Relaxed point defects in Zr15N16 (P-1)

Each is one defect in a periodic cell, named by the atoms that it adds and removes. Nearby atoms may have rearranged, and its site needn't be the most stable one. Unless it was free, the lattice is the bulk crystal's, which may come from another functional.

One interstitial Mg atom (MgN48Zr45), relaxed in r2SCAN with the lattice free:
94
Lattice="5.6136 2.5009 -8.1839 3.7194 5.8487 8.18 7.4761 -8.3439 0.0054" pbc="T T T"
N 7.467 1.662 -7.166
N 12.165 -5.432 -6.157
N 8.366 -1.246 -6.069
Zr 10.266 -2.075 -5.188
N 9.379 -4.184 -5.109
N 5.62 -0.011 -5.122
Zr 6.558 2.079 -5.125
Zr 11.227 -4.998 -4.112
N 12.152 -2.923 -4.095
Zr 13.076 -0.848 -4.077
N 2.823 1.244 -4.1
N 8.413 1.249 -4.097
Zr 7.461 -0.839 -4.05
Zr 8.407 -3.76 -3.058
N 9.318 -1.664 -3.096
N 14.924 -1.662 -3.08
Zr 4.672 0.41 -3.051
Zr 10.269 0.419 -3.07
N 5.603 2.505 -3.074
Zr 6.561 4.574 -3.006
Zr 11.145 -2.498 -2.064
N 8.461 3.744 -2.126
Zr 9.347 -6.652 -2.035
N 10.278 -4.587 -2.018
Zr 5.54 -2.54 -2.006
N 6.521 -0.417 -2.025
N 12.138 -0.413 -2.032
Zr 7.476 1.733 -1.999
Zr 9.248 5.834 -2.014
N 13.007 -3.303 -1.064
N 11.122 5.033 -1.067
Zr 6.497 -5.378 -1.007
N 7.485 -3.35 -1.019
Zr 2.8 -1.337 -0.991
Zr 8.37 -1.272 -1.019
Zr 14.002 -1.313 -1.004
N 3.75 0.828 -1.026
N 9.36 0.836 -1.029
Zr 4.723 2.968 -1.008
Zr 10.279 2.974 -1.004
Zr 7.496 -8.314 -0.002
N 8.426 -6.213 0.003
Mg 9.345 -4.173 -0.003
N 10.263 -2.134 -0.009
N 4.697 -2.046 -0.007
Zr 5.607 -0.001 -0.005
Zr 11.194 -0.032 -0.004
N 6.516 2.043 -0.004
N 12.105 2.008 -0.013
N 8.442 6.339 -0.001
Zr 6.491 -2.971 0.997
Zr 12.192 -2.969 1.002
N 7.463 -0.831 1.015
N 13.07 -0.832 1.008
Zr 2.843 1.269 1.008
Zr 8.414 1.334 0.98
Zr 14.021 1.316 0.994
N 3.728 3.347 1.008
Zr 10.268 5.373 0.989
N 5.682 -5.043 1.059
N 9.424 3.314 1.053
N 8.411 -3.76 2.013
Zr 3.737 -1.735 1.989
Zr 9.343 -1.694 2.03
N 4.693 0.414 2.015
N 10.286 0.426 1.997
Zr 5.674 2.538 1.996
Zr 11.299 2.513 2
Zr 7.469 6.627 1.999
Zr 7.544 -5.849 2.059
N 6.499 4.607 2.121
Zr 6.541 -0.413 3.04
Zr 12.152 -0.432 3.048
Zr 8.388 3.763 2.993
Zr 10.283 -4.587 3.053
N 5.61 -2.508 3.063
N 11.217 -2.513 3.065
N 1.895 1.662 3.085
N 7.488 1.671 3.071
Zr 3.753 0.836 4.039
Zr 9.364 0.83 4.027
N 8.391 -1.246 4.089
N 4.677 2.915 4.091
N 10.256 2.931 4.078
Zr 5.569 5.016 4.143
Zr 10.257 -2.066 5.127
N 5.593 0.009 5.111
N 11.192 0.015 5.11
N 7.445 4.175 5.098
Zr 6.545 2.083 5.177
N 8.434 1.239 6.048
Zr 7.464 -0.781 6.17
N 4.647 5.42 6.173
N 9.339 -1.666 7.167
